Relaxed point defects in Hg3TeO6 (Ia-3)

Each is one defect in a periodic cell, named by the atoms that it adds and removes. Nearby atoms may have rearranged, and its site needn't be the most stable one. Unless it was free, the lattice is the bulk crystal's, which may come from another functional.

Na in place of one Hg atom (Hg23NaO48Te8, charge +1), loosely relaxed in r2SCAN:
80
Lattice="6.789 6.789 -6.789 6.789 6.789 6.789 6.789 -6.789 -6.789" pbc="T T T"
Hg 13.087 1.685 -10.555
O 10.457 -1.368 -10.236
O 10.433 1.403 -10.106
Te 10.242 3.332 -10.129
O 12.174 3.489 -10.055
O 14.979 3.289 -10.045
Hg 9.59 -0.563 -8.53
O 10.164 3.443 -8.187
Hg 8.488 -4.029 -7.593
Hg 11.896 2.817 -7.275
Hg 15.309 4.043 -7.315
O 11.612 0.049 -6.886
O 18.488 6.658 -6.767
O 6.853 -1.961 -6.671
Te 6.789 -0.014 -6.746
Te 13.525 0 -6.732
O 8.731 0.052 -6.736
O 13.531 4.87 -6.657
O 11.63 6.839 -6.697
Te 13.589 6.813 -6.748
O 13.652 1.931 -6.628
Te 6.83 6.744 -6.62
Hg 8.523 2.763 -6.184
O 10.04 -3.406 -5.302
O 10.237 3.517 -5.303
Hg 10.573 -0.637 -5.143
Hg 9.731 6.256 -5.066
Hg 16.409 7.328 -5.039
O 6.775 0.079 -4.815
O 6.89 6.704 -4.755
O 13.653 6.912 -4.814
O 12.917 0.111 -4.721
Na 13.839 2.176 -4.254
Hg 7.347 -1.72 -3.948
Hg 13.062 5.124 -3.914
O 5.369 3.324 -3.494
O 10.129 1.467 -3.442
Te 10.19 3.419 -3.354
O 8.25 3.457 -3.431
Te 16.987 3.472 -3.41
O 10.184 8.183 -3.364
Te 10.135 10.132 -3.367
O 10.046 -1.507 -3.307
O 12.127 3.365 -3.289
O 15.125 3.671 -3.294
O 10.25 5.355 -3.254
O 15.097 9.889 -3.327
Hg 7.363 1.704 -2.76
Hg 6.236 5.024 -2.707
Hg 12.939 8.449 -2.744
O 6.727 -0.076 -1.898
O 13.602 6.687 -1.89
O 6.915 6.811 -1.868
Hg 4.032 -0.596 -1.714
Hg 10.838 0.583 -1.728
Hg 9.566 7.343 -1.546
O 10.122 3.315 -1.405
O 3.522 3.523 -1.439
O 10.23 10.077 -1.42
Hg 11.858 4.03 -0.542
O 13.475 1.766 -0.367
O 13.676 11.694 -0.319
O 1.937 0.063 -0.059
O 8.746 -0.016 -0.049
O 6.832 1.964 -0.047
O 11.632 6.735 0.004
O 13.526 8.728 -0.035
O 6.694 4.858 0.126
O 8.656 6.735 0.283
Hg 11.912 10.731 0.446
Hg 5.015 2.766 0.573
Hg 8.515 3.957 0.606
O 10.169 10.169 1.425
O 10.258 3.269 1.497
Hg 10.804 7.431 1.773
O 5.291 3.397 3.329
O 6.907 6.889 3.317
O 10.101 5.271 3.362
O 10.085 8.311 3.476
Hg 7.427 4.946 3.572

Na in place of one Hg atom (Hg23NaO48Te8, atomic moments summing to 0.8 μB), loosely relaxed in r2SCAN:
80
Lattice="6.789 6.789 -6.789 6.789 6.789 6.789 6.789 -6.789 -6.789" pbc="T T T"
Hg 13.078 1.686 -10.768
Te 10.175 -3.335 -10.174
O 10.429 -1.382 -10.224
O 10.43 1.389 -10.103
Te 10.254 3.316 -10.128
O 14.998 3.288 -10.066
O 12.186 3.444 -10.096
Hg 9.587 -0.554 -8.519
O 10.2 3.442 -8.189
Hg 8.486 -3.943 -7.472
Hg 11.922 2.802 -7.288
Hg 15.32 4.032 -7.321
O 11.613 0.045 -6.896
Te 13.529 -0.014 -6.762
O 18.426 6.678 -6.771
Te 6.841 6.77 -6.801
Te 13.598 6.803 -6.753
O 6.846 -1.948 -6.661
Te 6.783 -0.011 -6.739
O 8.731 0.05 -6.726
O 13.541 4.858 -6.668
O 11.654 6.839 -6.692
O 13.666 1.917 -6.625
Hg 8.495 2.825 -6.203
O 10.08 -3.368 -5.303
O 16.929 3.375 -5.337
O 10.236 3.522 -5.302
Hg 10.577 -0.611 -5.134
Hg 9.685 6.265 -5.073
Hg 16.453 7.294 -5.056
O 6.884 6.697 -4.898
O 6.767 0.076 -4.805
O 13.675 6.896 -4.816
O 12.933 0.084 -4.748
Na 13.83 2.161 -4.243
Hg 7.352 -1.722 -3.942
Hg 13.06 5.121 -3.911
O 5.349 3.324 -3.481
O 10.106 1.48 -3.446
Te 10.171 3.431 -3.36
O 8.229 3.468 -3.442
O 10.211 8.195 -3.38
Te 10.15 10.143 -3.365
O 10.057 -1.497 -3.3
O 12.108 3.376 -3.28
O 15.106 3.646 -3.261
O 10.22 5.366 -3.259
O 15.111 9.875 -3.275
Hg 7.347 1.713 -2.768
Hg 6.22 5.061 -2.771
Hg 12.94 8.447 -2.738
O 6.735 -0.076 -1.905
O 13.598 6.682 -1.887
O 6.903 6.826 -1.892
Hg 3.995 -0.583 -1.698
Hg 10.778 0.585 -1.714
Hg 9.569 7.326 -1.581
O 10.101 3.329 -1.412
O 3.524 3.512 -1.426
O 10.239 10.072 -1.423
Hg 11.864 3.986 -0.532
O 13.68 11.59 -0.207
O 8.749 -0.035 -0.06
O 2.016 0.082 -0.084
O 13.503 1.954 -0.062
O 6.854 1.955 -0.045
O 11.623 6.734 0.008
O 13.512 8.715 -0.029
O 6.698 4.84 0.077
O 8.663 6.71 0.243
Hg 11.911 10.751 0.536
Hg 5.038 2.766 0.567
Hg 8.505 3.955 0.61
O 10.238 3.254 1.497
Hg 10.797 7.429 1.773
O 5.307 3.402 3.334
O 6.928 6.868 3.323
O 10.113 5.254 3.358
O 10.088 8.291 3.488
Hg 7.431 4.928 3.646
